Relaxed structures from a DFT study of a proton bound to O at the 180° domain wall on (110) in polar orthorhombic (Pca21) Hf0.5Zr0.5O2

They can include metastable forms and reference structures, such as a clean host or a free molecule. Learned potentials proposed many of the starting structures, and made any amorphous part.

The defect with the wall at one place (HHf36O144Zr36, charge +1), relaxed in r2SCAN+rVV10:
217
Lattice="10.1258 0 0 5.0629 7.2776 0 0.0004 -2.2373 32.5797" pbc="T T T"
O 2.205 2.008 0.041
O 7.263 2.007 0.044
Zr 7.654 3.932 0.738
Zr 12.721 3.933 0.739
Zr 2.404 0.147 0.85
Zr 7.466 0.147 0.851
O 4.566 2.894 1.035
O 9.628 2.89 1.033
O 6.296 5.621 1.024
O 11.36 5.621 1.027
O 8.837 5.66 1.119
O 13.902 5.661 1.116
O 3.735 0.574 2.465
O 8.798 0.573 2.464
O 6.973 3.265 2.527
O 12.035 3.264 2.526
O 1.194 0.601 2.634
O 6.258 0.601 2.636
Hf 5.021 6.085 2.76
Hf 10.083 6.086 2.763
Hf 5.043 2.304 2.914
Hf 10.105 2.304 2.913
O 4.414 4.246 3.404
O 9.478 4.245 3.405
O 6.912 5.75 3.756
O 11.974 5.75 3.757
Zr 2.5 0.447 4.337
Zr 7.564 0.447 4.338
Zr 7.575 3.959 4.457
Zr 12.638 3.959 4.457
O 3.78 2.115 4.635
O 8.843 2.115 4.635
O 6.298 2.23 4.715
O 11.361 2.23 4.715
O 9.419 6.653 4.668
O 14.482 6.654 4.667
O 3.779 4.304 6.127
O 8.842 4.304 6.127
O 1.812 -0.167 6.164
O 6.875 -0.167 6.164
O 6.293 4.425 6.2
O 11.356 4.424 6.2
Hf 5.043 2.584 6.385
Hf 10.106 2.584 6.384
Hf 5.027 6.089 6.514
Hf 10.09 6.089 6.515
O 4.389 0.775 7.036
O 9.451 0.775 7.035
O 6.934 2.278 7.382
O 11.997 2.278 7.382
Zr 7.563 4.23 7.933
Zr 12.626 4.231 7.933
Zr 2.475 0.458 8.082
Zr 7.538 0.458 8.083
O 8.792 5.938 8.2
O 13.855 5.938 8.2
O 4.456 3.23 8.303
O 9.519 3.231 8.303
O 6.241 5.96 8.385
O 11.304 5.96 8.386
O 1.213 0.88 9.72
O 6.276 0.88 9.72
O 3.765 0.929 9.817
O 8.827 0.929 9.817
O 7.084 3.587 9.794
O 12.147 3.588 9.794
Hf 9.975 6.401 9.987
Hf 15.038 6.402 9.987
Hf 5.114 2.605 10.116
Hf 10.177 2.605 10.114
O 4.744 4.528 10.748
O 9.806 4.528 10.748
O 7.916 6.123 10.88
O 12.98 6.123 10.88
Zr 2.467 0.772 11.552
Zr 7.53 0.772 11.552
Zr 7.716 4.261 11.664
Zr 12.781 4.261 11.663
O 0.489 -0.267 11.866
O 5.552 -0.268 11.866
O 3.827 2.458 11.86
O 8.89 2.458 11.859
O 6.35 2.494 11.953
O 11.413 2.495 11.951
O 6.385 4.689 13.295
O 11.449 4.691 13.293
O 3.142 0.102 13.363
O 8.204 0.104 13.364
O 8.927 4.717 13.472
O 13.991 4.718 13.473
Hf 5.101 2.927 13.575
Hf 10.164 2.928 13.569
Hf 5.072 -0.853 13.729
Hf 10.135 -0.85 13.729
O 5.704 1.087 14.246
O 10.768 1.089 14.244
O 3.219 2.587 14.602
O 8.284 2.586 14.604
Zr 7.614 4.57 15.152
Zr 12.683 4.57 15.152
Zr 2.538 0.806 15.274
Zr 7.599 0.806 15.275
O 1.269 -1.046 15.465
O 6.333 -1.048 15.467
O 5.767 3.485 15.499
O 10.834 3.489 15.49
O 3.814 -0.918 15.56
O 8.879 -0.918 15.559
O 6.339 1.138 16.972
O 11.405 1.138 16.965
O 8.3 3.967 16.98
O 13.365 3.962 16.984
O 3.827 1.255 17.079
O 8.887 1.254 17.076
Hf 5.087 -0.576 17.198
Hf 10.149 -0.572 17.199
Hf 5.082 2.937 17.332
Hf 10.142 2.936 17.308
O 5.757 4.887 17.847
O 10.815 4.881 17.847
O 3.254 -0.89 18.281
O 8.31 -0.895 18.268
Zr 2.56 1.077 18.79
Zr 7.615 1.063 18.789
Zr 7.603 4.604 18.907
Zr 12.671 4.595 18.905
O 11.388 2.742 19.044
O 5.785 -0.032 19.149
O 10.844 -0.004 19.149
O 6.331 2.743 19.072
O 3.813 2.874 19.19
O 8.873 2.874 19.166
O 3.252 0.483 20.635
O 8.328 0.49 20.625
O 6.356 4.92 20.603
O 11.426 4.875 20.628
O 8.903 5.03 20.729
O 13.995 5.061 20.688
Hf 5.098 3.203 20.828
Hf 10.123 3.19 20.758
Hf 5.083 -0.554 20.96
Hf 10.175 -0.524 20.97
O 5.763 1.385 21.483
O 10.841 1.452 21.498
O 3.231 2.91 21.904
O 8.299 2.886 21.893
Zr 7.593 4.848 22.45
Zr 12.807 4.897 22.407
Zr 2.578 1.095 22.573
Zr 7.611 1.11 22.562
O 6.341 -0.797 22.703
O 1.288 -0.712 22.704
O 3.84 -0.649 22.831
O 8.907 -0.609 22.814
O 5.744 3.781 22.774
O 10.742 3.849 22.821
H 10.438 4.767 22.934
O 6.331 1.418 24.232
O 11.395 1.482 24.235
O 13.368 4.273 24.249
O 3.821 1.548 24.347
O 8.314 4.253 24.264
O 8.867 1.538 24.368
Hf 5.075 -0.276 24.515
Hf 10.153 -0.274 24.504
Hf 5.081 3.23 24.623
Hf 10.112 3.161 24.767
O 5.767 5.188 25.092
O 10.795 5.155 25.097
O 3.223 -0.589 25.529
O 8.298 -0.604 25.525
Zr 7.588 1.341 26.108
Zr 2.564 1.361 26.102
Zr 7.61 4.885 26.207
Zr 12.676 4.885 26.209
O 6.337 3.047 26.331
O 5.753 0.276 26.428
O 10.822 0.303 26.418
O 11.404 3.04 26.399
O 3.821 3.163 26.439
O 8.879 3.14 26.476
O 3.25 0.766 27.916
O 8.307 0.754 27.915
O 6.333 5.218 27.857
O 11.399 5.226 27.868
O 8.881 5.346 27.948
O 13.948 5.348 27.943
Hf 5.068 3.502 28.136
Hf 10.138 3.508 28.177
Hf 5.089 -0.274 28.287
Hf 10.153 -0.268 28.27
O 5.745 1.699 28.759
O 10.791 1.696 28.786
O 8.249 3.199 29.131
O 13.308 3.199 29.119
Zr 7.61 5.149 29.696
Zr 12.688 5.154 29.695
O 1.33 -0.417 29.939
O 6.393 -0.415 29.948
Zr 2.582 1.38 29.852
Zr 7.647 1.377 29.851
O 5.656 4.153 30.041
O 3.88 -0.394 30.134
O 8.946 -0.395 30.132
O 10.728 4.159 30.058
O 3.849 1.807 31.463
O 8.912 1.806 31.466
O 8.096 4.511 31.54
O 13.163 4.513 31.54
O 6.359 1.854 31.562
O 11.423 1.856 31.566
Hf 5.209 0.049 31.754
Hf 10.275 0.05 31.751
Hf 5.009 3.529 31.877
Hf 10.07 3.527 31.887
O 0.316 -1.825 32.486
O 5.372 -1.826 32.494

The defect with the wall at one place (HHf36O144Zr36, charge +1), relaxed in r2SCAN+rVV10:
217
Lattice="10.1258 0 0 5.0629 7.2776 0 0.0004 -2.2373 32.5797" pbc="T T T"
O 2.257 2.01 0.036
O 7.32 2.01 0.036
Zr 7.707 3.936 0.713
Zr 12.771 3.936 0.714
Zr 2.456 0.148 0.825
Zr 7.519 0.148 0.825
O 4.621 2.896 1.023
O 9.684 2.896 1.022
O 6.347 5.622 1.016
O 11.41 5.622 1.016
O 8.888 5.66 1.108
O 13.951 5.66 1.108
O 3.787 0.576 2.453
O 8.85 0.576 2.453
O 7.028 3.268 2.52
O 12.091 3.268 2.521
O 1.245 0.604 2.63
O 6.308 0.604 2.63
Hf 5.07 6.091 2.736
Hf 10.133 6.091 2.736
Hf 5.098 2.312 2.891
Hf 10.161 2.312 2.89
O 4.465 4.251 3.402
O 9.527 4.251 3.401
O 6.952 5.751 3.758
O 12.015 5.75 3.759
Zr 2.554 0.455 4.314
Zr 7.616 0.455 4.316
Zr 7.631 3.969 4.437
Zr 12.694 3.969 4.438
O 3.836 2.119 4.625
O 8.898 2.118 4.623
O 6.352 2.246 4.717
O 11.415 2.246 4.718
O 9.464 6.648 4.655
O 14.526 6.649 4.655
O 6.925 -0.151 6.142
O 1.861 -0.149 6.14
O 3.825 4.304 6.133
O 8.889 4.303 6.13
O 6.341 4.423 6.234
O 11.405 4.419 6.235
Hf 5.081 2.59 6.365
Hf 10.142 2.589 6.361
Hf 5.081 6.102 6.492
Hf 10.146 6.098 6.492
O 4.408 0.769 7.001
O 9.47 0.77 7.002
O 6.92 2.274 7.426
O 11.977 2.273 7.433
Zr 7.607 4.24 7.948
Zr 12.674 4.235 7.95
Zr 2.551 0.482 8.062
Zr 7.612 0.482 8.066
O 8.891 5.913 8.226
O 13.954 5.913 8.229
O 4.389 3.145 8.31
O 9.455 3.148 8.31
O 6.343 6.041 8.343
O 11.408 6.031 8.344
O 3.813 0.805 9.759
O 8.876 0.811 9.758
O 6.903 3.649 9.778
O 11.98 3.639 9.797
O 1.268 0.933 9.875
O 6.329 0.93 9.866
Hf 5.067 6.382 9.983
Hf 10.135 6.374 9.985
Hf 5.07 2.607 10.134
Hf 10.143 2.618 10.12
O 4.392 4.563 10.635
O 9.457 4.563 10.632
O 6.899 6.064 11.061
O 11.964 6.064 11.066
Zr 2.552 0.723 11.569
Zr 7.6 0.747 11.581
Zr 7.588 4.273 11.693
Zr 12.68 4.291 11.701
O 4.397 -0.341 11.933
O 9.449 -0.342 11.932
O 3.815 2.42 11.885
O 8.878 2.437 11.855
O 6.338 2.542 11.974
O 11.415 2.543 12.033
O 1.883 0.167 13.437
O 6.925 0.154 13.414
O 8.857 4.622 13.381
O 13.939 4.589 13.403
O 6.333 4.717 13.493
O 11.396 4.693 13.546
Hf 5.095 2.888 13.642
Hf 10.04 2.923 13.595
Hf 10.162 -0.864 13.747
H 12.397 2.393 13.713
Hf 5.099 -0.87 13.759
O 9.478 1.087 14.243
O 4.4 1.07 14.272
O 12.069 2.533 14.619
O 6.949 2.576 14.668
Zr 7.604 4.51 15.239
Zr 12.719 4.617 15.261
Zr 2.599 0.629 15.43
Zr 7.63 0.788 15.359
O 8.915 -1.036 15.482
O 8.914 6.186 15.507
O 1.29 -1.007 15.613
O 6.365 -0.93 15.609
O 9.485 3.44 15.558
O 4.424 3.467 15.578
O 3.861 1.087 17.028
O 8.911 1.107 17.019
O 11.993 3.909 17.018
O 6.367 1.242 17.107
O 11.433 1.237 17.053
O 6.943 3.918 17.072
Hf 5.136 -0.618 17.314
Hf 10.167 -0.606 17.303
Hf 5.094 2.898 17.413
Hf 10.145 2.895 17.412
O 4.43 4.869 17.907
O 9.519 4.858 17.922
O 1.94 -0.907 18.259
O 7.013 -0.92 18.268
Zr 2.568 1.036 18.852
Zr 7.63 1.045 18.853
Zr 7.599 4.543 19.003
Zr 12.659 4.531 18.995
O 3.79 2.749 19.08
O 8.851 2.752 19.093
O 4.528 0.037 19.205
O 9.598 0.047 19.197
O 6.301 2.775 19.289
O 11.363 2.764 19.264
O 6.332 4.975 20.61
O 11.394 4.965 20.605
O 2.087 0.396 20.688
O 7.15 0.393 20.69
O 8.884 5.017 20.715
O 13.943 5.017 20.703
Hf 4.971 3.213 20.902
Hf 10.035 3.212 20.901
Hf 5.173 -0.589 21.038
Hf 10.234 -0.587 21.034
O 4.807 1.339 21.639
O 9.872 1.339 21.638
O 7.98 2.932 21.772
O 13.037 2.931 21.764
Zr 7.587 4.858 22.472
Zr 12.65 4.856 22.468
Zr 2.713 1.074 22.586
Zr 7.776 1.073 22.585
O 1.342 -0.69 22.846
O 3.882 -0.73 22.757
O 6.405 -0.693 22.848
O 8.946 -0.732 22.753
O 5.613 3.82 22.76
O 10.677 3.82 22.761
O 6.443 1.5 24.194
O 11.506 1.5 24.195
O 8.27 4.191 24.256
O 13.332 4.191 24.254
O 3.92 1.527 24.365
O 8.984 1.527 24.365
Hf 5.159 -0.267 24.497
Hf 10.222 -0.267 24.495
Hf 5.137 3.23 24.645
Hf 10.2 3.231 24.646
O 5.766 5.171 25.131
O 10.828 5.171 25.134
O 3.267 -0.602 25.487
O 8.33 -0.603 25.485
Zr 2.615 1.373 26.073
Zr 7.678 1.373 26.073
Zr 7.666 4.885 26.193
Zr 12.729 4.885 26.192
O 5.822 0.302 26.4
O 10.885 0.301 26.399
O 6.399 3.042 26.365
O 11.462 3.042 26.365
O 3.881 3.158 26.444
O 8.944 3.157 26.445
O 3.304 0.761 27.897
O 8.366 0.76 27.896
O 6.398 5.23 27.858
O 11.461 5.23 27.858
O 8.946 5.351 27.933
O 14.009 5.351 27.933
Hf 5.134 3.51 28.121
Hf 10.197 3.51 28.122
Hf 5.15 -0.262 28.251
Hf 10.213 -0.262 28.251
O 5.79 1.701 28.767
O 10.853 1.701 28.767
O 8.306 3.204 29.114
O 13.369 3.204 29.114
Zr 7.676 5.156 29.671
Zr 12.739 5.156 29.671
Zr 2.639 1.384 29.821
Zr 7.702 1.384 29.821
O 1.385 -0.413 29.933
O 6.448 -0.413 29.933
O 5.72 4.157 30.037
O 10.783 4.157 30.037
O 3.937 -0.39 30.119
O 9 -0.39 30.118
O 3.9 1.807 31.455
O 8.963 1.807 31.455
O 8.154 4.515 31.529
O 13.217 4.515 31.529
O 6.412 1.856 31.552
O 11.475 1.856 31.552
Hf 5.264 0.052 31.727
Hf 10.327 0.051 31.727
Hf 5.061 3.532 31.854
Hf 10.124 3.532 31.854
O 0.369 -1.822 32.482
O 5.431 -1.823 32.482

The defect with the wall at one place (HHf36O144Zr36, charge +1), relaxed in r2SCAN+rVV10:
217
Lattice="10.1258 0 0 5.0629 7.2776 0 0.0004 -2.2373 32.5797" pbc="T T T"
O 2.204 2.006 0.043
O 7.268 2.006 0.043
Zr 7.657 3.933 0.721
Zr 12.719 3.933 0.721
Zr 2.406 0.145 0.835
Zr 7.468 0.145 0.835
O 4.568 2.892 1.031
O 9.631 2.893 1.032
O 6.296 5.619 1.023
O 11.359 5.619 1.024
O 8.838 5.657 1.119
O 13.9 5.657 1.118
O 3.738 0.573 2.464
O 8.8 0.573 2.463
O 6.981 3.264 2.525
O 12.044 3.263 2.525
O 1.197 0.6 2.633
O 6.26 0.6 2.633
Hf 5.025 6.086 2.744
Hf 10.087 6.086 2.745
Hf 5.049 2.305 2.9
Hf 10.113 2.305 2.899
O 4.426 4.247 3.409
O 9.489 4.247 3.409
O 6.918 5.751 3.757
O 11.98 5.751 3.757
Zr 2.508 0.449 4.32
Zr 7.571 0.449 4.32
Zr 7.585 3.96 4.439
Zr 12.648 3.96 4.44
O 3.792 2.114 4.633
O 8.855 2.113 4.632
O 6.31 2.228 4.714
O 11.373 2.228 4.714
O 9.426 6.653 4.666
O 14.489 6.653 4.664
O 3.786 4.302 6.127
O 8.85 4.302 6.126
O 1.825 -0.169 6.162
O 6.887 -0.17 6.161
O 6.301 4.422 6.195
O 11.364 4.421 6.198
Hf 5.052 2.585 6.368
Hf 10.115 2.584 6.368
Hf 5.038 6.088 6.496
Hf 10.102 6.089 6.499
O 4.405 0.776 7.039
O 9.465 0.774 7.035
O 6.943 2.28 7.382
O 12.008 2.279 7.384
Zr 7.576 4.229 7.917
Zr 12.636 4.227 7.921
Zr 2.492 0.456 8.064
Zr 7.551 0.458 8.062
O 8.81 5.936 8.199
O 13.871 5.935 8.195
O 4.468 3.231 8.302
O 9.53 3.225 8.3
O 6.259 5.953 8.38
O 11.322 5.956 8.384
O 1.234 0.873 9.715
O 6.294 0.878 9.718
O 3.785 0.927 9.816
O 8.845 0.923 9.807
O 7.1 3.583 9.79
O 12.167 3.58 9.797
Hf 4.926 6.395 9.957
Hf 9.995 6.395 9.972
Hf 5.131 2.607 10.102
Hf 10.197 2.598 10.097
O 9.829 4.522 10.739
O 4.764 4.53 10.757
O 7.933 6.118 10.884
O 12.991 6.118 10.884
Zr 2.497 0.766 11.537
Zr 7.546 0.774 11.531
Zr 7.739 4.252 11.648
Zr 12.793 4.257 11.659
O 0.49 -0.258 11.846
O 5.562 -0.264 11.864
O 8.918 2.446 11.855
O 3.852 2.458 11.866
O 6.373 2.494 11.953
O 11.441 2.475 11.957
O 6.426 4.693 13.297
O 11.472 4.676 13.295
O 3.143 0.1 13.37
O 8.201 0.102 13.361
O 8.989 4.692 13.444
O 14.001 4.707 13.493
Hf 5.127 2.944 13.557
Hf 10.209 2.902 13.562
Hf 5.075 -0.828 13.719
Hf 10.083 -0.829 13.663
O 10.799 1.03 14.268
O 5.702 1.113 14.257
O 3.235 2.582 14.617
O 8.311 2.554 14.599
Zr 7.766 4.494 15.124
Zr 12.661 4.582 15.182
Zr 7.581 0.784 15.324
Zr 2.555 0.853 15.285
O 6.302 -1.041 15.46
O 3.767 -0.926 15.547
O 10.819 3.462 15.493
O 5.757 3.565 15.517
O 6.199 6.014 15.533
O 8.846 -0.905 15.575
H 5.747 5.086 15.649
O 11.372 1.085 16.952
O 6.303 1.151 16.968
O 8.3 3.964 16.986
O 13.35 3.966 16.985
O 3.792 1.256 17.082
O 8.844 1.265 17.112
Hf 5.052 -0.582 17.238
Hf 10.066 -0.554 17.322
Hf 5.054 2.927 17.382
Hf 10.131 2.926 17.362
O 10.806 4.877 17.827
O 5.694 4.882 17.879
O 3.213 -0.905 18.264
O 8.245 -0.887 18.291
Zr 2.531 1.057 18.826
Zr 7.57 1.082 18.852
Zr 7.588 4.593 18.956
Zr 12.651 4.575 18.953
O 5.721 -0.009 19.146
O 11.383 2.74 19.06
O 6.314 2.758 19.079
O 10.799 -0.004 19.179
O 3.804 2.862 19.186
O 8.865 2.882 19.189
O 3.226 0.477 20.628
O 8.296 0.484 20.636
O 6.315 4.925 20.609
O 11.373 4.914 20.595
O 8.858 5.045 20.721
O 13.921 5.043 20.721
Hf 5.06 3.209 20.88
Hf 10.12 3.201 20.874
Hf 5.061 -0.56 21.003
Hf 10.126 -0.563 21.028
O 5.756 1.394 21.462
O 10.814 1.394 21.479
O 3.226 2.89 21.9
O 8.288 2.892 21.902
Zr 7.599 4.855 22.463
Zr 12.654 4.853 22.463
Zr 2.538 1.101 22.587
Zr 7.6 1.1 22.589
O 1.265 -0.739 22.72
O 6.326 -0.738 22.705
O 3.812 -0.616 22.824
O 8.873 -0.618 22.831
O 5.752 3.77 22.788
O 10.811 3.773 22.786
O 6.326 1.428 24.242
O 11.39 1.431 24.245
O 8.304 4.267 24.263
O 13.366 4.266 24.26
O 3.81 1.555 24.352
O 8.872 1.555 24.353
Hf 5.07 -0.285 24.505
Hf 10.135 -0.283 24.512
Hf 5.076 3.226 24.637
Hf 10.14 3.227 24.637
O 5.756 5.181 25.108
O 10.823 5.182 25.103
O 3.23 -0.593 25.532
O 8.293 -0.593 25.535
Zr 2.547 1.365 26.093
Zr 7.609 1.364 26.094
Zr 7.612 4.884 26.209
Zr 12.676 4.884 26.208
O 6.336 3.046 26.345
O 11.398 3.047 26.346
O 5.758 0.289 26.427
O 10.822 0.289 26.429
O 3.819 3.159 26.453
O 8.882 3.159 26.454
O 3.248 0.763 27.915
O 8.311 0.764 27.915
O 6.338 5.218 27.867
O 11.401 5.218 27.866
O 8.886 5.349 27.949
O 13.949 5.349 27.949
Hf 5.072 3.505 28.133
Hf 10.135 3.504 28.132
Hf 5.09 -0.267 28.266
Hf 10.153 -0.267 28.267
O 5.739 1.702 28.773
O 10.802 1.702 28.773
O 8.251 3.202 29.127
O 13.314 3.201 29.126
Zr 7.617 5.152 29.685
Zr 12.679 5.152 29.685
Zr 2.582 1.38 29.836
Zr 7.645 1.381 29.836
O 1.327 -0.415 29.943
O 6.39 -0.415 29.942
O 5.662 4.154 30.047
O 10.725 4.155 30.047
O 3.877 -0.394 30.135
O 8.94 -0.394 30.135
O 3.847 1.805 31.465
O 8.91 1.805 31.465
O 8.098 4.509 31.54
O 13.161 4.509 31.539
O 6.357 1.853 31.562
O 11.42 1.853 31.562
Hf 5.209 0.047 31.739
Hf 10.272 0.047 31.739
Hf 5.008 3.528 31.866
Hf 10.071 3.528 31.866
O 0.313 -1.826 32.492
O 5.377 -1.826 32.492

The defect with the wall at one place (HHf36O144Zr36, charge +1), relaxed in r2SCAN+rVV10:
217
Lattice="10.1258 0 0 5.0629 7.2776 0 0.0004 -2.2373 32.5797" pbc="T T T"
O 2.206 2.01 0.044
O 7.269 2.01 0.044
Zr 7.657 3.936 0.723
Zr 12.719 3.936 0.723
Zr 2.405 0.148 0.835
Zr 7.468 0.148 0.835
O 4.57 2.897 1.031
O 9.633 2.897 1.031
O 6.296 5.622 1.024
O 11.359 5.622 1.023
O 8.837 5.66 1.117
O 13.9 5.66 1.117
O 3.736 0.578 2.459
O 8.799 0.577 2.459
O 6.978 3.268 2.528
O 12.04 3.267 2.528
O 1.194 0.604 2.636
O 6.257 0.604 2.636
Hf 5.02 6.09 2.745
Hf 10.083 6.091 2.745
Hf 5.047 2.312 2.899
Hf 10.11 2.312 2.9
O 4.415 4.251 3.409
O 9.478 4.251 3.409
O 6.904 5.751 3.762
O 11.967 5.751 3.762
Zr 2.503 0.455 4.322
Zr 7.567 0.455 4.321
Zr 7.58 3.969 4.445
Zr 12.642 3.969 4.445
O 3.784 2.12 4.631
O 8.847 2.12 4.632
O 6.301 2.245 4.721
O 11.364 2.245 4.723
O 9.414 6.651 4.661
O 14.477 6.65 4.661
O 1.813 -0.151 6.145
O 6.875 -0.151 6.145
O 3.772 4.307 6.137
O 8.837 4.306 6.138
O 6.291 4.422 6.234
O 11.353 4.422 6.234
Hf 5.032 2.591 6.366
Hf 10.094 2.59 6.371
Hf 5.031 6.099 6.5
Hf 10.093 6.1 6.5
O 4.363 0.773 7.008
O 9.427 0.77 7.008
O 6.875 2.279 7.428
O 11.938 2.279 7.43
Zr 7.561 4.238 7.953
Zr 12.618 4.238 7.953
Zr 2.499 0.478 8.068
Zr 7.562 0.477 8.066
O 8.842 5.915 8.235
O 13.904 5.912 8.236
O 4.346 3.162 8.31
O 9.412 3.158 8.317
O 6.296 6.025 8.342
O 11.356 6.024 8.341
O 3.764 0.809 9.759
O 8.831 0.809 9.755
O 1.219 0.933 9.841
O 6.283 0.936 9.83
O 6.869 3.637 9.803
O 11.932 3.633 9.807
Hf 5.035 6.374 9.99
Hf 10.097 6.379 9.994
Hf 5.027 2.606 10.113
Hf 10.088 2.608 10.133
O 4.382 4.571 10.676
O 9.438 4.578 10.669
O 6.915 6.07 11.036
O 11.979 6.074 11.019
Zr 2.488 0.736 11.561
Zr 7.564 0.742 11.551
Zr 7.537 4.251 11.709
Zr 12.594 4.263 11.706
O 3.732 2.451 11.827
O 8.794 2.452 11.836
O 9.51 -0.261 11.928
O 4.449 -0.242 11.94
O 6.247 2.468 12.003
O 11.311 2.474 12.027
O 2.014 0.098 13.441
O 7.098 0.097 13.424
O 6.277 4.646 13.387
O 8.848 4.719 13.439
O 11.339 4.68 13.355
Hf 4.895 2.893 13.525
O 13.892 4.7 13.466
Hf 9.983 2.909 13.605
Hf 0.057 -0.87 13.723
Hf 5.143 -0.852 13.733
O 9.779 1.039 14.379
O 4.791 1.09 14.399
O 2.816 2.62 14.505
O 7.85 2.641 14.543
Zr 12.551 4.546 15.204
Zr 7.626 4.6 15.182
Zr 2.647 0.785 15.323
Zr 7.722 0.771 15.312
O 3.857 -1 15.468
O 10.573 3.533 15.494
O 5.467 3.605 15.546
O 13.983 6.197 15.494
O 1.298 -1.03 15.605
O 6.364 -0.971 15.599
H 5.088 4.493 15.668
O 6.367 1.248 16.93
O 11.432 1.199 16.921
O 8.206 3.91 16.999
O 13.276 3.884 16.999
O 3.842 1.216 17.129
O 8.918 1.22 17.108
Hf 5.105 -0.561 17.236
Hf 10.163 -0.554 17.245
Hf 10.125 2.938 17.383
Hf 5.054 2.871 17.516
O 5.675 4.846 17.87
O 10.777 4.876 17.865
O 3.209 -0.916 18.225
O 8.27 -0.905 18.232
Zr 2.529 1.056 18.835
Zr 7.627 1.066 18.827
Zr 7.598 4.592 18.947
Zr 12.662 4.59 18.939
O 5.763 0.006 19.13
O 10.822 -0.017 19.137
O 11.398 2.743 19.095
O 6.342 2.737 19.154
O 3.817 2.85 19.217
O 8.881 2.872 19.184
O 3.242 0.462 20.621
O 8.311 0.472 20.623
O 6.33 4.935 20.61
O 11.393 4.928 20.598
O 8.88 5.042 20.709
O 13.94 5.04 20.717
Hf 5.085 3.211 20.91
Hf 10.144 3.205 20.868
Hf 5.087 -0.561 20.998
Hf 10.147 -0.566 21.013
O 5.754 1.382 21.487
O 10.832 1.385 21.464
O 3.24 2.886 21.907
O 8.302 2.887 21.895
Zr 7.625 4.857 22.456
Zr 12.673 4.854 22.458
Zr 2.555 1.094 22.584
Zr 7.617 1.099 22.585
O 1.283 -0.742 22.716
O 6.346 -0.742 22.708
O 3.834 -0.621 22.817
O 8.895 -0.618 22.82
O 5.775 3.772 22.796
O 10.828 3.769 22.78
O 6.344 1.428 24.242
O 11.406 1.428 24.238
O 8.888 1.554 24.348
O 8.319 4.267 24.259
O 13.383 4.268 24.259
O 3.825 1.552 24.35
Hf 5.087 -0.285 24.503
Hf 10.149 -0.286 24.506
Hf 5.09 3.225 24.642
Hf 10.154 3.226 24.633
O 5.769 5.18 25.109
O 10.836 5.181 25.1
O 3.243 -0.594 25.527
O 8.305 -0.593 25.529
Zr 2.558 1.363 26.09
Zr 7.623 1.364 26.09
Zr 7.624 4.884 26.206
Zr 12.687 4.884 26.206
O 6.348 3.045 26.347
O 11.411 3.046 26.342
O 5.77 0.288 26.425
O 10.832 0.29 26.425
O 3.83 3.158 26.453
O 8.894 3.158 26.45
O 3.256 0.764 27.913
O 8.319 0.764 27.913
O 6.347 5.22 27.865
O 11.409 5.218 27.863
O 8.895 5.35 27.946
O 13.958 5.35 27.947
Hf 5.081 3.506 28.133
Hf 10.143 3.506 28.131
Hf 5.098 -0.265 28.264
Hf 10.161 -0.266 28.265
O 5.746 1.704 28.772
O 10.81 1.704 28.771
O 8.258 3.203 29.124
O 13.321 3.203 29.125
Zr 7.624 5.154 29.683
Zr 12.686 5.154 29.683
Zr 2.588 1.382 29.835
Zr 7.651 1.383 29.835
O 1.333 -0.413 29.942
O 6.396 -0.414 29.941
O 5.668 4.156 30.046
O 10.73 4.156 30.045
O 3.883 -0.392 30.133
O 8.946 -0.392 30.134
O 3.849 1.808 31.465
O 8.912 1.808 31.465
O 8.101 4.513 31.539
O 13.164 4.513 31.538
O 6.36 1.856 31.561
O 11.423 1.856 31.561
Hf 5.212 0.051 31.738
Hf 10.275 0.051 31.739
Hf 5.01 3.531 31.865
Hf 10.073 3.531 31.865
O 0.316 -1.823 32.491
O 5.379 -1.823 32.49
